Relaxed surfaces of NaHf4P5 (R-3m)

Miller indices refer to the conventional cell with roughly a = 3.7 Å, c = 48.1 Å. A slab's termination, or an adsorbate's site, needn't be the most stable one. Unless it was free, the lattice is the bulk crystal's, which may come from another functional.

A (0001) slab (8 Hf, 2 Na and 10 P atoms), relaxed in RPBE:
20
Lattice="3.7569 0 0 0 6.5072 0 0 0 31.2205" pbc="T T F"
Na 0 6.497 7.92
P 0 2.211 9.542
P 1.878 5.376 9.554
Hf 1.878 1.1 10.943
Hf 0 4.323 10.989
P 0 0.006 12.576
P 1.878 3.248 12.585
Hf 0 2.17 14.123
Hf 1.878 5.424 14.127
P 1.878 1.085 15.61
P 0 4.338 15.61
Hf 1.878 3.253 17.093
Hf 0 6.506 17.097
P 0 2.163 18.644
P 1.878 5.428 18.635
Hf 0 4.354 20.231
Hf 1.878 1.069 20.277
P 1.878 3.3 21.667
P 0 6.465 21.678
Na 0 2.179 23.3

A (0001) slab with O added as an adsorbate (16 Hf, 4 Na, 1 O and 20 P atoms), relaxed in RPBE with the first 34 atoms held:
41
Lattice="3.7569 6.5072 0 -3.7569 6.5072 0 0 0 31.2205" pbc="T T F"
Na 0 6.497 6.67
Na 0 13.005 6.67
P 0 2.211 8.292
P -1.878 5.376 8.304
P 1.878 5.376 8.304
P 0 8.718 8.292
Hf 0 4.323 9.739
Hf -1.878 7.608 9.693
Hf 1.878 7.608 9.693
Hf 0 10.83 9.739
P 0 0.006 11.326
P 0 6.513 11.326
P -1.878 9.755 11.335
P 1.878 9.755 11.335
Hf 0 2.17 12.873
Hf -1.878 5.424 12.877
Hf 1.878 5.424 12.877
Hf 0 8.677 12.873
P 0 4.338 14.36
P -1.878 7.592 14.36
P 1.878 7.592 14.36
P 0 10.845 14.36
Hf 0 -0.001 15.847
Hf -1.878 3.253 15.843
Hf 1.878 3.253 15.843
Hf 0 6.506 15.847
P 0 2.163 17.394
P -1.878 5.428 17.385
P 1.878 5.428 17.385
P 0 8.67 17.394
Hf 0 4.354 18.981
Hf -1.878 7.576 19.027
Hf 1.878 7.576 19.027
Hf 0 10.861 18.981
P -1.879 3.283 20.421
P 0 6.471 20.423
P 0 12.979 20.423
P 1.878 3.323 20.46
O -1.878 9.722 22.066
Na -0.055 2.113 22.198
Na 0.054 8.62 22.199

A (0001) slab with O added as an adsorbate (16 Hf, 4 Na, 1 O and 20 P atoms), relaxed in RPBE with the first 34 atoms held:
41
Lattice="3.7569 6.5072 0 -3.7569 6.5072 0 0 0 31.2205" pbc="T T F"
Na 0 6.497 6.67
Na 0 13.005 6.67
P 0 2.211 8.292
P -1.878 5.376 8.304
P 1.878 5.376 8.304
P 0 8.718 8.292
Hf 0 4.323 9.739
Hf -1.878 7.608 9.693
Hf 1.878 7.608 9.693
Hf 0 10.83 9.739
P 0 0.006 11.326
P 0 6.513 11.326
P -1.878 9.755 11.335
P 1.878 9.755 11.335
Hf 0 2.17 12.873
Hf -1.878 5.424 12.877
Hf 1.878 5.424 12.877
Hf 0 8.677 12.873
P 0 4.338 14.36
P -1.878 7.592 14.36
P 1.878 7.592 14.36
P 0 10.845 14.36
Hf 0 -0.001 15.847
Hf -1.878 3.253 15.843
Hf 1.878 3.253 15.843
Hf 0 6.506 15.847
P 0 2.163 17.394
P -1.878 5.428 17.385
P 1.878 5.428 17.385
P 0 8.67 17.394
Hf 0 4.354 18.981
Hf -1.878 7.576 19.027
Hf 1.878 7.576 19.027
Hf 0 10.861 18.981
P -1.873 3.29 20.412
P 1.873 3.29 20.412
P 0 6.463 20.42
P 0 12.958 20.521
O -0.001 0.087 22.092
Na 0 8.669 22.086
Na 0 2.332 22.225
